Relaxed structures from a DFT study of Al vacancy in HfAl (Cmcm)

They can include metastable forms and reference structures, such as a clean host or a free molecule. Learned potentials proposed many of the starting structures, and made any amorphous part.

A periodic cell (Al47Hf48), relaxed in r2SCAN:
95
Lattice="-9.7495 0 8.5434 -9.7495 0 -8.5434 0 -10.8201 -8.5434" pbc="T T T"
Al -11.371 -10.056 -13.882
Al -8.127 -10.059 -13.885
Hf -13.015 -9.059 -11.748
Hf -6.498 -9.084 -11.747
Hf -9.726 -9.029 -11.747
Al -9.839 -6.165 -11.748
Hf -8.114 -7.165 -9.673
Hf -4.884 -7.163 -9.675
Al -14.638 -10.06 -9.607
Al -11.371 -10.056 -9.613
Al -8.127 -10.059 -9.61
Al -4.87 -10.059 -9.609
Hf -14.63 -7.175 -9.62
Hf -11.389 -7.177 -9.565
Al -9.745 -4.648 -9.622
Hf -9.753 -1.762 -9.621
Hf -13 -9.05 -7.476
Hf -9.747 -9.05 -7.476
Hf -3.25 -9.05 -7.476
Hf -16.248 -9.043 -7.458
Hf -6.499 -9.043 -7.493
Al -16.248 -6.17 -7.452
Al -13.047 -6.168 -7.458
Al -9.701 -6.168 -7.493
Al -6.498 -6.171 -7.5
Al -3.298 -6.169 -7.494
Hf -11.374 -3.656 -7.476
Hf -8.112 -3.639 -7.484
Al -11.373 -0.764 -7.476
Al -8.121 -0.758 -7.481
Hf -11.359 -7.178 -5.386
Hf -1.639 -7.177 -5.386
Al -14.62 -10.059 -5.342
Al -11.375 -10.056 -5.338
Al -8.109 -10.06 -5.344
Al -4.888 -10.06 -5.344
Hf -17.864 -7.164 -5.278
Hf -14.633 -7.164 -5.278
Hf -8.117 -7.175 -5.332
Hf -4.881 -7.175 -5.332
Al -16.247 -4.704 -5.285
Al -9.737 -4.653 -5.347
Al -3.26 -4.653 -5.347
Al -13.003 -4.648 -5.329
Al -6.498 -4.647 -5.344
Hf -12.994 -1.762 -5.33
Hf -9.747 -1.77 -5.346
Hf -6.499 -1.759 -5.342
Hf -9.732 -9.059 -3.204
Hf -13.02 -9.029 -3.204
Hf -6.499 -9.044 -3.204
Al -12.908 -6.165 -3.205
Al -9.765 -6.176 -3.204
Al -6.499 -6.162 -3.204
Al -3.233 -6.176 -3.204
Hf -17.885 -3.653 -3.204
Hf -14.612 -3.652 -3.204
Hf -11.353 -3.625 -3.204
Hf -8.127 -3.647 -3.204
Hf -4.871 -3.647 -3.204
Hf -1.645 -3.625 -3.204
Al -14.633 -0.762 -3.204
Al -8.127 -0.763 -3.204
Al -4.869 -0.763 -3.204
Al -11.356 -0.748 -3.204
Al -11.375 -10.056 -1.07
Al -8.109 -10.06 -1.064
Hf -8.117 -7.175 -1.077
Al -16.249 -4.704 -1.122
Al -9.738 -4.653 -1.061
Al -3.26 -4.653 -1.061
Al -13.002 -4.647 -1.079
Al -6.499 -4.647 -1.064
Hf -16.248 -1.794 -1.076
Hf -12.995 -1.762 -1.078
Hf -9.747 -1.77 -1.063
Hf -6.498 -1.759 -1.067
Hf -3.25 -1.77 -1.062
Hf -11.359 -7.178 -1.023
Hf -9.747 -9.05 1.068
Al -9.7 -6.169 1.085
Hf -11.373 -3.656 1.068
Hf -14.635 -3.639 1.058
Hf -8.112 -3.64 1.077
Hf -4.886 -3.64 1.077
Al -14.626 -0.758 1.062
Al -11.373 -0.765 1.067
Al -8.121 -0.758 1.073
Al -4.876 -0.758 1.073
Al -9.744 -4.648 3.214
Hf -13 -1.77 3.197
Hf -9.752 -1.763 3.213
Hf -6.499 -1.794 3.212
Al -8.114 -0.762 5.339
Al -11.39 -0.748 5.339
